Relaxed point defects in BaTiP2O8 (C2/m)

Each is one defect in a periodic cell, named by the atoms that it adds and removes. Nearby atoms may have rearranged, and its site needn't be the most stable one. Unless it was free, the lattice is the bulk crystal's, which may come from another functional.

O in place of one P atom (Ba8O65P15Ti8, charge -3), loosely relaxed in r2SCAN+rVV10:
96
Lattice="-7.582 0 -7.62 -8.793 0 7.7162 -0.6055 10.4054 7.6681" pbc="T T T"
O -7.818 1.338 -6.236
O -5.101 0.295 -4.314
Ba -7.872 0.015 -3.844
Ba -7.889 5.156 -3.8
O -10.54 0.128 -2.974
O -6.423 2.747 -2.928
P -11.094 0.027 -1.564
P -2.853 0.011 -1.503
P -6.973 2.608 -1.531
O -7.792 1.303 -1.404
O -7.912 6.443 -1.38
O -3.805 1.237 -1.307
O -11.973 1.266 -1.295
O -7.949 3.781 -1.28
O -9.982 0.01 -0.499
O -5.925 2.606 -0.423
O -10.058 5.17 -0.371
Ti -4.074 2.592 0.048
Ti -8.213 5.177 0.054
Ti -12.41 2.483 0.202
O -2.257 2.573 0.549
O -6.391 5.146 0.559
O -10.407 7.818 0.552
O -10.528 2.526 0.651
O -8.478 1.333 1.399
O -4.386 3.948 1.429
O -12.526 6.418 1.38
O -4.437 1.247 1.48
O -8.553 3.825 1.466
O -4.465 6.448 1.463
O -8.509 6.515 1.458
O -8.391 9.004 1.475
O -12.626 1.291 1.634
P -1.128 2.555 1.585
O -12.682 3.927 1.559
P -13.483 5.231 1.649
P -5.3 5.187 1.642
P -9.398 2.551 1.669
P -9.335 7.816 1.651
O -13.977 1.173 2.301
O -1.648 2.59 3.011
O -5.864 5.106 3.045
O -14.049 5.379 3.044
O -9.847 2.503 3.113
O -9.919 7.814 3.05
Ba -4.444 8.125 3.707
Ba -4.352 2.646 3.91
Ba -8.474 5.176 3.871
Ba -12.65 7.762 3.898
Ba -12.478 2.58 4.002
O -6.997 2.612 4.715
O -2.926 4.986 4.748
O -11.119 5.075 4.718
O -15.335 7.706 4.681
O -7.052 7.815 4.663
O -11.134 0.045 4.782
P -7.628 2.586 6.091
P -3.526 5.138 6.13
P -11.696 5.197 6.12
P -15.844 7.732 6.114
P -7.569 7.797 6.086
O -8.592 1.406 6.215
O -4.297 6.486 6.207
O -12.527 9.153 6.239
O -8.458 3.886 6.276
O -12.56 6.424 6.251
O -8.462 6.553 6.286
O -8.454 9.046 6.293
O -4.391 9.162 6.282
O -12.558 3.926 6.392
O -4.489 3.978 6.407
O -6.612 2.57 7.243
O -10.597 5.181 7.199
O -14.766 7.728 7.167
O -6.487 7.781 7.159
O -2.452 10.392 7.254
Ti -4.624 7.797 7.624
Ti -8.795 5.195 7.696
O -15.098 10.335 7.711
Ti -16.741 10.352 7.708
Ti -8.786 10.379 7.692
Ti -12.943 7.966 7.831
O -10.997 7.713 8.1
O -6.955 5.222 8.163
O -6.951 10.383 8.189
O -9.077 3.839 9.069
O -9.081 6.53 9.106
O -9.099 9.026 9.054
O -13.03 9.068 9.081
O -4.984 9.139 9.052
P -10.01 7.772 9.237
P -5.888 10.368 9.289
O -10.558 7.805 10.65
O -6.455 10.294 10.69
Ba -9.135 10.332 11.55
O -9.236 8.914 13.895

O in place of one P atom (Ba8O65P15Ti8, charge +2, atomic moments summing to 0.9 μB), loosely relaxed in r2SCAN+rVV10:
96
Lattice="-7.582 0 -7.62 -8.793 0 7.7162 -0.6055 10.4054 7.6681" pbc="T T T"
O -7.923 1.348 -6.224
Ba -7.874 5.138 -3.786
O -6.439 2.549 -2.963
O -10.627 0.013 -2.943
P -2.948 0.01 -1.607
P -6.986 2.592 -1.556
P -11.135 0.008 -1.52
O -3.818 1.266 -1.397
O -7.873 3.85 -1.372
O -7.923 6.556 -1.362
O -12.015 1.27 -1.31
O -7.907 1.363 -1.322
O -10.022 0 -0.471
O -1.879 0.009 -0.494
O -5.934 2.604 -0.452
O -10.043 5.155 -0.436
Ti -0.11 0.003 0.034
Ti -4.105 2.607 0.013
Ti -12.439 2.663 -0.027
Ti -8.201 5.203 0.002
O -6.365 0.007 0.497
O -14.463 0.098 0.526
O -2.272 2.61 0.48
O -6.397 5.17 0.515
O -10.443 7.819 0.52
O -10.54 2.507 0.8
O -11.572 1.581 1.332
O -4.407 1.258 1.391
O -8.551 3.83 1.404
O -4.395 3.973 1.385
O -12.569 6.438 1.413
O -8.502 6.545 1.406
O -4.487 6.479 1.387
O -8.479 9.05 1.422
O -8.474 1.316 1.507
O -12.682 3.933 1.452
P -5.292 0.004 1.59
P -1.214 2.62 1.579
P -13.505 5.231 1.646
P -5.319 5.19 1.603
P -9.384 7.794 1.617
P -9.273 2.568 1.822
O -6.03 10.151 2.744
O -1.745 2.628 2.992
O -5.845 5.174 3.016
O -9.92 7.813 3.028
O -14.032 5.271 3.059
O -9.762 2.613 3.233
Ba -4.407 2.606 3.824
Ba -4.358 7.798 3.832
Ba -12.523 2.639 3.895
Ba -8.479 5.278 3.88
Ba -12.6 7.819 3.858
Ba -8.642 10.401 3.891
O -11.183 0.022 4.706
O -11.16 5.213 4.721
O -2.974 5.165 4.668
O -7.059 7.832 4.702
O -7.042 2.582 4.757
O -15.227 7.842 4.813
P -7.669 2.598 6.12
P -11.698 5.2 6.129
P -3.508 5.213 6.076
P -7.592 7.809 6.113
P -15.856 7.826 6.176
O -8.553 3.85 6.295
O -12.59 3.961 6.327
O -4.426 3.967 6.3
O -12.598 6.463 6.33
O -4.377 6.47 6.258
O -8.491 6.561 6.313
O -8.502 9.047 6.343
O -4.421 9.157 6.262
O -8.511 1.333 6.353
O -12.629 9.157 6.351
O -10.654 5.255 7.241
O -6.531 7.801 7.209
O -6.645 2.618 7.282
O -14.83 7.842 7.341
Ti -13.033 7.755 7.636
Ti -8.809 5.198 7.675
Ti -4.7 7.813 7.67
Ti -8.788 10.402 7.685
O -6.999 5.24 8.177
O -11.101 7.87 8.433
O -12.119 8.807 8.969
O -5.001 9.165 9.043
O -9.1 3.852 9.073
O -9.13 6.556 9.091
O -9.056 9.075 9.168
O -14.306 10.056 9.234
P -9.859 7.824 9.481
O -6.432 10.396 10.669
O -10.368 7.79 10.886
Ba -9.03 10.399 11.599
O -9.153 9.066 14.012

O in place of one P atom (Ba8O65P15Ti8, charge +4, atomic moments summing to 0.9 μB), loosely relaxed in r2SCAN+rVV10:
96
Lattice="-7.582 0 -7.62 -8.793 0 7.7162 -0.6055 10.4054 7.6681" pbc="T T T"
O -7.907 1.342 -6.25
Ba -8.12 0.013 -3.786
Ba -7.861 5.105 -3.795
O -6.428 2.565 -2.957
O -10.666 0.004 -2.911
P -3.053 0.007 -1.665
P -6.977 2.607 -1.552
P -11.124 0.005 -1.474
O -3.889 1.271 -1.427
O -7.868 3.863 -1.366
O -7.951 6.575 -1.36
O -7.906 1.379 -1.326
O -12.007 1.262 -1.24
O -1.989 0.003 -0.52
O -5.939 2.62 -0.436
O -10.054 5.125 -0.418
Ti -12.466 2.71 -0.067
Ti -8.129 0.009 -0.011
Ti -0.278 0.02 -0.012
Ti -4.11 2.605 0.02
Ti -8.201 5.214 0.003
O -6.336 0.013 0.482
O -14.393 0.071 0.478
O -2.262 2.602 0.455
O -6.392 5.185 0.523
O -10.44 7.829 0.498
O -10.561 2.432 0.839
O -4.383 1.257 1.389
O -11.567 1.585 1.368
O -8.571 3.835 1.4
O -12.631 3.939 1.42
O -4.393 3.974 1.39
O -12.568 6.44 1.427
O -4.435 6.473 1.351
O -8.492 6.564 1.397
O -8.489 9.079 1.404
O -8.44 1.319 1.498
P -5.271 0.007 1.589
P -1.21 2.622 1.559
P -13.489 5.224 1.648
P -5.306 5.197 1.601
P -9.386 7.804 1.601
P -9.225 2.559 1.854
O -6.068 10.076 2.612
O -1.741 2.604 2.971
O -5.809 5.223 3.02
O -9.919 7.837 3.013
O -14.001 5.222 3.065
O -9.735 2.592 3.252
Ba -4.405 2.594 3.823
Ba -12.601 7.839 3.848
Ba -12.501 2.733 3.919
Ba -8.45 5.313 3.857
Ba -4.324 7.685 3.882
Ba -8.41 0.002 3.956
O -11.258 0.013 4.667
O -11.136 5.183 4.723
O -2.967 5.188 4.677
O -7.033 7.826 4.711
O -7.032 2.539 4.787
O -15.229 7.861 4.831
P -7.692 2.579 6.13
P -11.671 5.186 6.128
P -3.5 5.219 6.083
P -7.58 7.81 6.118
P -15.876 7.832 6.182
O -4.495 9.147 6.233
O -8.535 3.854 6.298
O -12.582 3.968 6.343
O -4.443 3.972 6.278
O -12.599 6.45 6.29
O -4.384 6.457 6.287
O -8.487 6.567 6.314
O -8.49 9.054 6.33
O -8.573 1.339 6.36
O -12.624 9.159 6.428
O -6.54 7.795 7.234
O -10.613 10.399 7.229
O -6.679 2.55 7.324
O -10.649 5.28 7.25
O -14.847 7.834 7.359
Ti -13.057 7.688 7.576
Ti -8.793 5.197 7.672
Ti -4.71 7.815 7.68
O -6.984 5.226 8.181
O -11.118 7.936 8.491
O -12.104 8.791 9.002
O -4.982 9.17 9.041
O -9.096 3.851 9.062
O -9.137 6.559 9.091
O -9.017 9.08 9.159
O -14.309 10.102 9.169
P -9.791 7.839 9.526
O -6.422 10.402 10.661
O -10.328 7.818 10.914
O -9.14 9.096 14.043

O in place of one P atom (Ba8O65P15Ti8, charge -2, atomic moments summing to 0.8 μB), loosely relaxed in r2SCAN+rVV10:
96
Lattice="-7.582 0 -7.62 -8.793 0 7.7162 -0.6055 10.4054 7.6681" pbc="T T T"
O -7.764 1.341 -6.332
O -5.746 0.831 -4.601
Ba -7.848 5.129 -3.805
O -5.221 0.002 -3.68
O -6.372 2.867 -2.933
P -11.118 0.029 -1.612
P -6.94 2.632 -1.564
P -2.73 0.013 -1.497
O -7.735 1.306 -1.481
O -11.948 1.287 -1.373
O -7.993 6.503 -1.431
O -3.663 1.238 -1.264
O -7.937 3.781 -1.27
O -9.949 -0.001 -0.616
O -5.892 2.597 -0.449
O -10.035 5.223 -0.438
Ti -4.059 2.608 0.024
Ti -8.236 5.174 0.037
Ti -12.257 2.428 0.273
O -10.326 2.709 0.454
O -6.363 5.223 0.472
O -10.389 7.792 0.513
O -2.242 2.573 0.554
O -8.421 1.348 1.308
O -4.368 4.018 1.375
O -12.528 6.438 1.352
O -4.463 6.529 1.379
O -8.403 8.97 1.44
O -12.259 1.29 1.497
O -4.45 1.283 1.459
O -8.398 3.849 1.468
O -8.517 6.487 1.48
P -1.116 2.525 1.585
P -9.315 2.597 1.565
O -12.639 3.951 1.563
P -5.303 5.238 1.569
P -9.355 7.775 1.634
P -13.455 5.233 1.677
O -1.63 2.44 3.007
O -9.82 2.52 2.992
O -5.831 5.212 2.984
O -9.958 7.827 3.02
O -13.986 5.412 3.082
Ba -8.491 0.023 3.808
Ba -12.654 7.798 3.841
Ba -4.482 8.021 3.772
Ba -8.657 10.301 3.828
Ba -12.508 2.442 3.858
Ba -4.358 2.698 3.9
Ba -8.434 5.11 3.911
O -7.088 7.627 4.646
O -11.259 10.402 4.613
O -2.888 5.099 4.668
O -11.096 5.159 4.722
O -11.001 0.089 4.802
O -6.988 2.701 4.772
P -15.903 7.726 5.973
P -11.678 5.199 6.115
P -3.511 5.182 6.054
P -7.568 7.737 6.073
P -7.529 2.573 6.185
O -4.276 6.541 6.153
O -8.432 9.005 6.247
O -8.333 1.248 6.267
O -12.556 3.941 6.336
O -4.461 4.033 6.299
O -12.537 6.464 6.283
O -12.61 9.187 6.287
O -4.254 9.172 6.284
O -8.515 3.767 6.406
O -8.476 6.517 6.364
O -14.729 7.64 6.928
O -6.457 7.783 7.116
O -10.63 5.196 7.232
O -6.538 2.55 7.318
O -2.287 10.375 7.258
Ti -4.616 7.796 7.609
Ti -8.748 10.392 7.618
Ti -8.814 5.17 7.738
Ti -13.037 7.867 7.658
Ti -16.708 10.318 7.77
O -6.925 10.37 8.13
O -14.961 9.979 8.224
O -7.005 5.24 8.256
O -11.246 7.986 8.312
O -13.976 9.172 8.776
O -9.111 9.043 9.001
O -4.944 9.173 9.014
O -9.101 3.837 9.144
O -9.31 6.552 9.11
P -5.877 10.385 9.247
P -10.085 7.873 9.304
O -6.461 10.293 10.64
O -10.578 7.985 10.729
O -7.874 7.713 12.149
O -9.116 9.009 13.883

Ba in place of one O atom (Ba9O63P16Ti8, charge +2), loosely relaxed in r2SCAN+rVV10:
96
Lattice="-7.582 0 -7.62 -8.793 0 7.7162 -0.6055 10.4054 7.6681" pbc="T T T"
O -7.866 1.384 -6.2
Ba -8.706 0.001 -4.018
O -10.996 0 -3.027
O -6.355 2.639 -3.015
Ba -5.651 0 -2.52
P -6.971 2.659 -1.622
P -11.283 0 -1.533
P -2.706 0 -1.53
O -7.83 1.355 -1.502
O -3.65 1.249 -1.395
O -7.847 3.888 -1.407
O -7.936 6.584 -1.298
O -12.103 1.25 -1.233
O -10.006 0 -0.679
O -5.885 2.557 -0.546
O -1.75 0 -0.377
O -10.009 5.139 -0.394
Ti -8.235 0 -0.032
Ti -4.053 2.633 0.022
Ti -8.187 5.211 0.052
Ti -16.237 0.001 0.152
Ti -12.326 2.584 0.158
O -6.315 0 0.316
O -2.226 2.63 0.46
O -6.346 5.188 0.513
O -10.412 7.777 0.509
O -10.459 2.578 0.565
O -14.49 0.001 0.697
O -8.473 1.319 1.324
O -4.403 1.241 1.351
O -8.432 3.806 1.381
O -4.41 3.91 1.41
O -4.367 6.394 1.419
P -5.318 0 1.497
O -12.553 4.01 1.467
O -12.597 6.494 1.46
O -8.506 6.511 1.481
O -8.472 9.023 1.468
O -12.56 1.271 1.582
P -9.34 2.58 1.593
P -1.189 2.629 1.586
P -5.29 5.169 1.607
P -9.376 7.778 1.634
P -13.477 5.235 1.656
P -13.458 0.001 1.886
O -5.951 0 2.861
O -9.793 2.569 3.036
O -1.811 2.587 2.968
O -5.812 5.161 3.025
O -9.997 7.819 3.017
O -13.999 5.243 3.074
Ba -8.442 0 3.874
Ba -4.516 2.631 3.857
Ba -12.315 2.885 3.909
Ba -8.442 5.123 3.875
Ba -4.127 7.518 3.86
Ba -12.705 7.773 3.906
O -2.944 5.172 4.725
O -6.96 7.766 4.654
O -11 0 4.764
O -7.045 2.644 4.775
O -11.133 5.232 4.773
O -15.234 7.762 4.824
P -7.577 7.745 6.047
P -3.498 5.134 6.138
P -7.602 2.606 6.178
P -11.687 5.271 6.186
P -15.79 7.8 6.227
O -8.435 9.05 6.167
O -4.384 3.894 6.317
O -4.382 6.395 6.341
O -8.453 6.516 6.261
O -4.255 9.155 6.273
O -8.439 1.323 6.352
O -8.541 3.822 6.369
O -12.571 4.01 6.389
O -12.572 6.511 6.366
O -12.708 9.154 6.435
O -6.491 7.847 7.122
O -6.565 2.64 7.302
O -10.616 5.266 7.275
O -14.753 7.766 7.351
Ti -8.793 5.195 7.72
Ti -4.658 7.771 7.692
Ti -12.932 7.821 7.827
O -6.952 5.216 8.182
O -11.065 7.826 8.234
O -9.037 6.6 9.049
O -9.079 9.087 8.993
O -5.009 9.163 9.019
O -9.113 3.895 9.149
O -13.166 9.136 9.25
P -9.946 7.825 9.261
O -10.399 7.836 10.705
Ba -9.047 5.283 11.544
O -9.044 9.084 14.021

Ba in place of one O atom (Ba9O63P16Ti8, charge +4), loosely relaxed in r2SCAN+rVV10:
96
Lattice="-7.582 0 -7.62 -8.793 0 7.7162 -0.6055 10.4054 7.6681" pbc="T T T"
O -7.988 1.261 -6.348
Ba -8.144 0.168 -3.722
O -6.474 2.653 -2.936
P -3.009 0.07 -1.761
O -3.864 1.313 -1.481
P -6.988 2.612 -1.516
P -11.165 0.007 -1.442
O -7.895 1.376 -1.315
O -7.898 3.846 -1.297
O -8.045 6.526 -1.343
O -11.954 1.327 -1.182
O -1.785 0.149 -0.837
O -5.924 2.595 -0.433
O -10.059 5.059 -0.318
Ti -12.22 2.941 -0.147
Ti -4.08 2.595 -0.003
Ti -8.18 5.159 0.065
O -2.242 2.669 0.405
O -14.53 0.073 0.468
O -6.307 0.016 0.578
O -6.392 5.125 0.577
O -10.182 8.105 0.566
O -10.632 2.43 0.761
O -4.258 6.219 1.24
O -4.255 1.208 1.348
O -8.555 1.295 1.444
O -12.576 4.003 1.414
O -12.415 6.494 1.446
O -7.948 8.991 1.41
P -1.192 2.588 1.51
O -8.612 3.822 1.498
O -4.474 3.793 1.465
O -8.445 6.529 1.491
P -5.184 0.02 1.615
P -5.259 5.104 1.61
P -6.391 9.573 1.64
P -9.416 2.548 1.735
P -13.383 5.312 1.695
P -9.18 7.847 1.666
Ba -11.393 0.01 1.899
O -1.731 2.568 2.923
O -5.689 0.062 3.04
O -5.726 5.255 3.033
O -6.263 10.258 2.961
O -9.951 2.407 3.143
O -13.813 5.304 3.144
O -9.673 8.063 3.063
Ba -4.34 2.527 3.806
Ba -16.559 5.096 3.925
Ba -8.373 5.259 3.949
Ba -4.412 7.537 3.923
Ba -12.554 7.869 3.904
Ba -12.647 2.911 3.982
O -11.429 0.047 4.489
O -15.43 7.709 4.621
O -6.921 2.777 4.733
O -2.769 5.326 4.718
O -11.061 5.108 4.759
O -6.967 7.587 4.78
O -11.363 10.354 4.779
P -7.493 2.752 6.121
O -4.398 4.108 6.103
P -3.355 5.306 6.094
P -15.914 7.721 6.051
O -8.356 1.456 6.239
P -11.616 5.208 6.156
O -12.439 6.529 6.248
P -7.488 7.797 6.174
O -8.287 9.124 6.272
O -4.375 9.198 6.277
O -8.404 3.956 6.372
O -12.618 4.058 6.412
O -4.198 6.553 6.359
O -8.49 6.667 6.515
O -12.732 9.26 6.59
O -14.757 7.602 7.042
O -10.598 10.376 7.209
O -6.469 2.697 7.27
O -10.596 5.23 7.279
O -6.391 7.822 7.253
Ti -8.835 0.151 7.457
Ti -13.019 7.621 7.67
Ti -4.576 7.896 7.715
Ti -8.688 10.382 7.675
Ti -8.79 5.265 7.798
O -6.974 5.379 8.347
O -11.27 8.008 8.396
O -9.066 8.994 8.991
O -9.018 3.783 9.072
O -4.931 9.155 9.113
O -9.371 6.518 9.253
O -14.031 8.572 9.26
P -10.069 7.872 9.362
O -10.593 8.199 10.75
Ba -8.786 10.388 11.554
O -9.085 9.048 13.939

Ba in place of one O atom (Ba9O63P16Ti8, charge +3, atomic moments summing to 0.6 μB), loosely relaxed in r2SCAN+rVV10:
96
Lattice="-7.582 0 -7.62 -8.793 0 7.7162 -0.6055 10.4054 7.6681" pbc="T T T"
O -7.87 1.368 -6.204
Ba -8.782 -0.001 -3.987
O -11.031 0.001 -3.004
O -6.357 2.629 -3.016
P -2.737 0 -1.568
P -6.972 2.658 -1.622
P -11.29 0 -1.508
O -7.838 1.359 -1.495
O -3.666 1.25 -1.42
O -7.839 3.894 -1.407
O -7.936 6.582 -1.291
O -12.115 1.242 -1.18
O -10.007 0 -0.67
O -5.882 2.56 -0.548
O -1.777 0 -0.406
O -10.01 5.13 -0.377
Ti -8.233 0.001 -0.029
Ti -4.055 2.626 0.024
Ti -16.327 -0.001 0.136
Ti -12.303 2.669 0.103
Ti -8.177 5.211 0.06
O -6.306 0 0.299
O -2.219 2.616 0.446
O -6.344 5.183 0.528
O -10.406 7.789 0.494
O -14.474 0 0.612
O -10.474 2.568 0.588
O -4.396 1.238 1.342
O -8.472 1.319 1.326
O -8.439 3.806 1.38
O -4.402 3.901 1.41
O -4.356 6.381 1.416
P -5.316 0 1.487
O -12.543 4.023 1.463
O -12.588 6.503 1.459
O -8.506 6.521 1.483
O -8.476 9.037 1.465
P -9.337 2.577 1.606
P -1.194 2.623 1.582
P -5.282 5.156 1.616
P -9.381 7.782 1.631
P -13.388 0.001 1.659
O -12.573 1.289 1.656
P -13.469 5.248 1.663
O -5.952 -0.001 2.847
O -9.787 2.567 3.048
O -1.822 2.569 2.959
O -5.79 5.153 3.037
O -10.01 7.836 3.008
O -13.977 5.252 3.085
Ba -4.526 2.604 3.843
Ba -8.424 0.001 3.872
Ba -12.3 2.924 3.928
Ba -8.427 5.12 3.873
Ba -4.114 7.48 3.878
Ba -12.714 7.8 3.892
O -11.016 0.001 4.735
O -2.917 5.172 4.731
O -6.964 7.775 4.651
O -7.044 2.636 4.789
O -11.107 5.234 4.781
O -15.232 7.771 4.837
Ba -6.302 10.404 5.159
P -7.578 7.747 6.047
P -3.473 5.154 6.138
P -7.602 2.608 6.19
P -11.662 5.251 6.188
P -15.79 7.798 6.239
O -8.443 9.047 6.173
O -4.271 9.153 6.247
O -4.379 3.908 6.303
O -4.373 6.395 6.341
O -8.445 6.512 6.261
O -8.441 1.325 6.373
O -8.542 3.823 6.377
O -12.562 4.009 6.39
O -12.569 6.496 6.353
O -12.718 9.161 6.487
O -6.487 7.845 7.12
O -6.56 2.653 7.314
O -10.617 5.276 7.292
O -14.749 7.753 7.364
Ti -8.784 5.196 7.728
Ti -4.661 7.777 7.693
Ti -12.91 7.737 7.774
O -6.95 5.221 8.196
O -11.08 7.837 8.257
O -9.044 6.601 9.049
O -9.08 9.087 8.995
O -5.002 9.167 9.009
O -9.112 3.885 9.151
P -9.944 7.828 9.274
O -13.178 9.118 9.325
O -10.393 7.839 10.717
Ba -9.032 5.285 11.542
O -9.048 9.081 14.041

Ti in place of one O atom (Ba8O63P16Ti9, charge +2, atomic moments summing to 1.7 μB), loosely relaxed in r2SCAN+rVV10:
96
Lattice="-7.582 0 -7.62 -8.793 0 7.7162 -0.6055 10.4054 7.6681" pbc="T T T"
O -7.806 1.393 -6.343
Ba -7.863 5.198 -3.743
O -10.584 0.125 -2.912
O -6.468 2.642 -2.94
P -2.976 0.01 -1.678
P -11.094 0.022 -1.51
P -7.007 2.615 -1.531
O -3.828 1.245 -1.358
O -7.884 1.348 -1.352
O -12.218 1.116 -1.255
O -7.894 3.862 -1.298
O -7.917 6.654 -1.219
O -1.738 0.042 -0.757
O -10.071 0.035 -0.408
O -5.942 2.596 -0.433
O -10.004 5.231 -0.424
Ti -0.068 0.002 0.017
Ti -4.123 2.581 0.052
Ti -8.211 5.196 0.102
Ti -12.232 2.681 0.182
O -10.397 2.625 0.529
O -2.277 2.563 0.522
O -6.348 5.268 0.517
O -10.454 7.837 0.55
O -8.397 9 1.301
O -4.436 1.243 1.45
O -8.467 1.355 1.407
O -4.42 3.949 1.419
O -4.374 6.437 1.442
P -13.504 0.005 1.491
O -12.563 1.282 1.491
O -8.455 3.854 1.473
O -12.527 4.014 1.487
O -12.615 6.479 1.469
O -8.56 6.517 1.521
P -9.344 2.599 1.638
P -1.197 2.585 1.596
P -5.305 5.195 1.626
P -9.379 7.816 1.629
P -13.49 5.226 1.679
O -5.999 10.365 2.798
O -1.696 2.436 3.008
O -9.904 2.57 3.042
O -5.84 5.22 3.032
O -9.888 7.992 3.036
O -14.008 5.192 3.092
Ba -8.78 0.039 3.739
Ba -12.646 2.645 3.918
Ba -4.347 2.642 3.851
Ba -8.472 5.165 3.937
Ba -12.517 7.713 3.895
Ba -4.466 7.776 3.864
Ba -8.506 10.402 3.877
O -11.381 0.02 4.579
O -2.965 5.235 4.692
O -7.101 7.775 4.715
O -6.943 2.868 4.793
O -11.172 5.228 4.764
O -15.137 7.539 4.771
P -3.499 5.206 6.104
P -15.726 7.748 6.133
P -7.625 7.778 6.129
P -7.481 2.674 6.182
P -11.713 5.19 6.174
O -7.98 1.177 6.283
O -4.319 3.909 6.308
O -4.42 6.426 6.336
O -8.534 9.022 6.331
O -4.387 9.148 6.304
O -12.627 9.157 6.307
O -12.581 3.932 6.372
O -12.613 6.437 6.404
O -8.481 6.507 6.36
O -8.613 3.671 6.461
Ti -14.524 10.155 6.668
O -6.542 7.819 7.207
O -6.473 2.738 7.323
O -10.637 5.199 7.264
O -14.674 8.016 7.252
Ti -4.724 7.812 7.703
Ti -8.758 10.401 7.691
Ti -8.825 5.181 7.761
Ti -12.783 7.729 7.842
O -6.975 5.18 8.213
O -10.98 7.78 8.185
O -6.97 10.397 8.199
O -9.07 6.545 9.144
O -9.076 9.059 9.095
O -5.039 9.149 9.115
O -13.113 9.162 9.107
O -9.162 3.878 9.187
P -9.939 7.804 9.322
P -5.928 10.396 9.333
O -10.531 7.842 10.71
O -6.509 10.399 10.73
O -8.833 9.163 13.788

Ti in place of one O atom (Ba8O63P16Ti9, charge +4), loosely relaxed in r2SCAN+rVV10:
96
Lattice="-7.582 0 -7.62 -8.793 0 7.7162 -0.6055 10.4054 7.6681" pbc="T T T"
Ti -7.573 0.006 -7.593
O -7.788 1.395 -6.253
O -5.009 0.187 -4.719
Ba -7.856 0.035 -3.794
O -10.503 0.09 -2.934
O -6.513 2.35 -2.876
P -11.252 0.011 -1.657
P -2.811 0.016 -1.639
P -6.986 2.57 -1.465
O -3.703 1.264 -1.415
O -7.827 3.853 -1.382
O -12.061 1.279 -1.331
O -7.954 6.535 -1.346
O -7.959 1.375 -1.07
O -1.771 0.015 -0.503
O -5.893 2.564 -0.412
O -10.07 5.109 -0.402
Ti -12.446 2.781 -0.079
Ti -4.018 2.59 -0.006
Ti -8.195 5.204 0
O -2.223 2.585 0.517
O -10.399 7.842 0.536
O -6.419 5.127 0.563
O -10.804 2.229 0.96
Ti -10.758 0.248 1.305
O -8.619 3.672 1.284
O -4.344 4.004 1.347
O -4.387 1.248 1.394
O -12.62 3.924 1.422
O -12.522 6.425 1.384
O -8.489 6.526 1.404
O -4.508 6.511 1.371
O -8.422 9.052 1.444
P -13.319 0.139 1.564
P -1.125 2.632 1.584
P -13.467 5.237 1.62
P -5.296 5.188 1.605
P -9.333 7.806 1.637
O -8.934 1.166 1.721
P -9.529 2.632 1.849
O -1.637 2.625 3.002
O -13.989 5.23 3.035
O -5.785 5.173 3.033
O -9.872 7.798 3.044
O -9.967 2.859 3.253
Ba -4.298 2.715 3.781
Ba -12.526 7.668 3.85
Ba -8.483 5.25 3.862
Ba -4.47 7.787 3.853
Ba -12.72 2.707 3.973
O -7.015 2.589 4.745
O -2.939 5.13 4.684
O -11.159 5.248 4.704
O -7.089 8.059 4.735
O -15.297 7.775 4.765
P -7.659 2.617 6.105
P -11.665 5.182 6.117
P -3.48 5.238 6.076
P -7.558 7.834 6.146
O -4.337 6.497 6.247
O -8.392 6.55 6.238
P -15.842 7.78 6.173
O -12.682 9.155 6.216
O -8.494 1.35 6.325
O -12.529 3.921 6.324
O -8.513 3.877 6.294
O -4.477 4.015 6.265
O -12.657 6.378 6.32
O -4.317 9.177 6.261
O -8.542 9.022 6.529
O -10.603 5.242 7.205
O -6.475 7.853 7.208
O -6.635 2.624 7.287
O -14.774 7.759 7.271
O -10.807 10.388 7.251
Ti -12.954 7.677 7.618
Ti -4.614 7.845 7.65
Ti -8.768 5.248 7.675
Ti -8.688 10.358 7.775
O -6.946 5.233 8.146
O -11.12 7.681 8.051
O -14.999 10.382 8.173
O -7.087 10.357 8.564
O -8.98 6.789 8.951
O -9.082 3.917 9.062
O -4.968 9.146 9.077
O -12.866 9.302 9.069
P -10.179 7.694 9.252
O -9.754 9.246 9.284
P -5.766 10.395 9.433
O -10.757 7.395 10.599
O -6.153 10.398 10.885
Ba -9.112 5.225 11.507
Ba -8.706 10.348 11.737
O -11.644 10.404 12.34
O -9.104 9.043 14.027
